Relaxed structures from a DFT study of the aqueous oxidation of the Si-As bond of Si(OH)3-AsH2 (a cluster model of arsenic-doped silicon) by HO2⁻; 3 further explicit waters, multistep oxidation

They can include metastable forms and fragments. Learned potentials proposed many of the starting structures.

The reactants' complex (1 As, 12 H, 8 O and 1 Si atoms, charge -1, singlet), relaxed in B3LYP-D4 in a continuum of water:
22
pbc="F F F"
O 0.033 -0.761 0.421
Si -1.123 -0.7 -0.684
O -2.142 -2.017 -0.696
O -0.503 -0.751 -2.222
As -2.338 1.335 -0.421
O 2.418 -0.716 -0.623
O 2.113 0.093 -1.781
O 1.884 2.475 -0.604
O 0.644 1.523 1.618
O -0.078 -2.472 2.459
H 1.509 -0.792 -0.172
H -2.765 -2.091 0.042
H 0.422 -0.414 -2.263
H -3.551 0.873 -1.224
H -2.947 0.904 0.911
H 2.076 1.019 -1.398
H 2.736 2.854 -0.339
H 1.443 2.204 0.246
H -0.189 1.993 1.772
H 0.373 0.647 1.208
H -0.042 -1.852 1.676
H 0.028 -3.355 2.076

The products' complex (1 As, 12 H, 8 O and 1 Si atoms, charge -1, singlet), relaxed in B3LYP-D4 in a continuum of water:
22
pbc="F F F"
O 3.121 -0.246 0.757
Si 1.492 -0.168 0.436
O 0.988 -1.118 -0.729
O 0.876 -0.51 1.935
As 1.544 2.933 1.021
O 1.092 1.408 0.068
O -0.78 -0.33 -2.516
O -1.887 -0.674 1.498
O -1.647 1.345 -0.464
O -0.925 -2.803 -0.019
H 3.712 -0.183 -0.007
H -0.08 -0.633 -1.855
H -0.109 -0.553 1.947
H 1.23 3.869 -0.145
H 0.155 3.139 1.631
H -1.3 -1.124 -2.711
H -1.922 0.054 0.835
H -1.711 -1.481 0.959
H -1.557 0.771 -1.259
H -0.705 1.518 -0.239
H -0.172 -2.203 -0.316
H -1.416 -3.012 -0.827

An intermediate (1 As, 12 H, 8 O and 1 Si atoms, charge -1, singlet), relaxed in B3LYP-D4 in a continuum of water:
22
pbc="F F F"
O 2.436 1.417 -1.799
Si 1.566 0.723 -0.457
O 0.522 -0.238 -1.4
O 2.933 -0.101 0.095
As 0.967 2.966 0.213
O 0.63 0.258 1.064
O 0.92 -1.073 1.612
O -2.009 0.483 1.527
O -3.097 -1.745 0.413
O -0.494 -2.471 -0.235
H 3.141 0.842 -2.135
H 0.73 -0.2 -2.345
H 2.7 -0.697 0.828
H 0.505 3.412 -1.169
H -0.452 2.713 0.703
H 0.377 -1.675 1.031
H -2.303 1.337 1.177
H -1.036 0.446 1.319
H -3.61 -1.501 -0.373
H -2.777 -0.884 0.79
H -0.204 -1.721 -0.808
H -1.446 -2.291 -0.053
